Relaxed crystal structures

BPS4 (I-4), relaxed in r2SCAN:
{"group": "I-4", "cell": {"a": 5.35, "c": 8.03}, "sites": [["P", "2a", 0, 0, 0], ["B", "2c", 0, 0.5, 0.25], ["S", "8g", 0.205, 0.2642, 0.1293]]}

ZnP2S6 (I-42d), relaxed in r2SCAN:
{"group": "I-42d", "cell": {"a": 5.517, "c": 26.811}, "sites": [["Zn", "4a", 0, 0, 0], ["P", "8c", 0, 0, 0.334], ["S", "8d", 0.7201, 0.25, 0.125], ["S", "16e", 0.2719, 0.2197, 0.0478]]}

BeP2S6 (I-42d), relaxed in r2SCAN:
{"group": "I-42d", "cell": {"a": 5.459, "c": 25.388}, "sites": [["Be", "4a", 0, 0, 0], ["P", "8c", 0, 0, 0.3311], ["S", "8d", 0.7179, 0.25, 0.125], ["S", "16e", 0.2552, 0.2094, 0.0431]]}

P2SeS4 (I-4), relaxed in r2SCAN:
{"group": "I-4", "cell": {"a": 12.782, "c": 8.816}, "sites": [["P", "8g", 0.9007, 0.2036, 0.2642], ["P", "8g", 0.1044, 0.3035, 0.4931], ["S", "8g", 0.0016, 0.1429, 0.131], ["S", "8g", 0.1338, 0.4265, 0.6096], ["S", "8g", 0.0743, 0.1587, 0.6072], ["S", "8g", 0.9505, 0.3294, 0.4048], ["Se", "8g", 0.2229, 0.247, 0.3191]]}

BeP2S6 (Fdd2), relaxed in r2SCAN:
{"group": "Fdd2", "cell": {"a": 23.108, "b": 7.819, "c": 8.407}, "sites": [["Be", "8a", 0, 0, 0], ["P", "16b", 0.0804, 0.7686, 0.2537], ["S", "16b", 0.0799, 0.9779, 0.1187], ["S", "16b", 0.006, 0.2335, 0.8718], ["S", "16b", 0.0922, 0.525, 0.1421]]}

P2SeS4 (C2), relaxed in r2SCAN:
{"group": "C2", "cell": {"a": 10.331, "b": 5.366, "c": 7.613, "beta": 120.54}, "sites": [["P", "4c", 0.7955, 0, 0.8914], ["Se", "2a", 0, 0.7459, 0], ["S", "4c", 0.863, 0.2109, 0.1603], ["S", "4c", 0.7152, 0.1744, 0.6386]]}

Cu2P4S11 (C2), relaxed in r2SCAN:
{"group": "C2", "cell": {"a": 18.9, "b": 5.243, "c": 7.297, "beta": 93.95}, "sites": [["Cu", "4c", 0.1816, 0.248, 0.4172], ["P", "4c", 0.0906, 0.2736, 0.9626], ["P", "4c", 0.135, 0.7558, 0.6785], ["S", "2a", 0, 0.0381, 0], ["S", "4c", 0.0505, 0.5029, 0.7424], ["S", "4c", 0.1663, -0.0103, 0.9118], ["S", "4c", 0.132, 0.4724, 0.1697], ["S", "4c", 0.0935, 0.9588, 0.4722], ["S", "4c", 0.2198, 0.5261, 0.651]]}

CuP3Se2S6 (P21212), relaxed in r2SCAN:
{"group": "P2_12_12", "cell": {"a": 5.49, "b": 11.309, "c": 9}, "sites": [["Cu", "2a", 0, 0, 0.1252], ["P", "2b", 0, 0.5, 0.1159], ["P", "4c", 0.0114, 0.2466, 0.3759], ["S", "4c", 0.2098, 0.133, 0.2657], ["S", "4c", 0.2668, 0.8941, 0.9854], ["S", "4c", 0.2349, 0.3545, 0.5133], ["Se", "4c", 0.7625, 0.3803, 0.2663]]}

Li2P4S11 (C2), relaxed in r2SCAN:
{"group": "C2", "cell": {"a": 19.72, "b": 5.323, "c": 7.491, "beta": 91.2}, "sites": [["Li", "4c", 0.1787, 0.248, 0.4221], ["P", "4c", 0.0868, 0.2581, 0.9598], ["P", "4c", 0.1338, 0.7379, 0.6851], ["S", "2a", 0, 0.0261, 0], ["S", "4c", 0.0527, 0.4828, 0.7454], ["S", "4c", 0.1592, -0.0235, 0.9085], ["S", "4c", 0.1233, 0.4545, 0.1574], ["S", "4c", 0.0942, 0.9191, 0.4816], ["S", "4c", 0.218, 0.5322, 0.669]]}

P8Se3S17 (C2), relaxed in r2SCAN:
{"group": "C2", "cell": {"a": 20.475, "b": 10.727, "c": 7.614, "beta": 120.28}, "sites": [["P", "4c", 0.902, 0.002, 0.8978], ["P", "4c", 0.8975, 0.5, 0.8906], ["P", "4c", 0.1479, 0.2504, 0.89], ["P", "4c", 0.146, 0.7508, 0.891], ["S", "2a", 0, 0.8865, 0], ["Se", "2a", 0, 0.3724, 0], ["Se", "4c", 0.2507, 0.1235, -0.0017], ["S", "4c", 0.9331, 0.1069, 0.165], ["S", "4c", 0.9332, 0.606, 0.1592], ["S", "4c", 0.1821, 0.3553, 0.1586], ["S", "4c", 0.1775, 0.8567, 0.1579], ["S", "4c", 0.8624, 0.0893, 0.6461], ["S", "4c", 0.8561, 0.5859, 0.637], ["S", "4c", 0.1084, 0.3384, 0.6386], ["S", "4c", 0.1068, 0.8378, 0.639]]}

P2SeS4 (I41/amd), relaxed in r2SCAN:
{"group": "I4_1/amd", "origin": 2, "cell": {"a": 10.57, "c": 15.015}, "sites": [["P", "16h", 0, 0.0816, 0.2949], ["Se", "8e", 0, 0.25, 0.2031], ["S", "16g", 0.3357, 0.5857, 0.875], ["S", "16h", 0, 0.0708, 0.7743]]}

P2SeS4 (C2/c), relaxed in r2SCAN:
{"group": "C2/c", "cell": {"a": 11.621, "b": 5.812, "c": 11.232, "beta": 88.82}, "sites": [["Se", "4e", 0, 0.2285, 0.25], ["P", "8f", 0.054, 0.9609, 0.1128], ["S", "8f", 0.0982, 0.1732, 0.966], ["S", "8f", 0.1633, 0.7396, 0.1679]]}
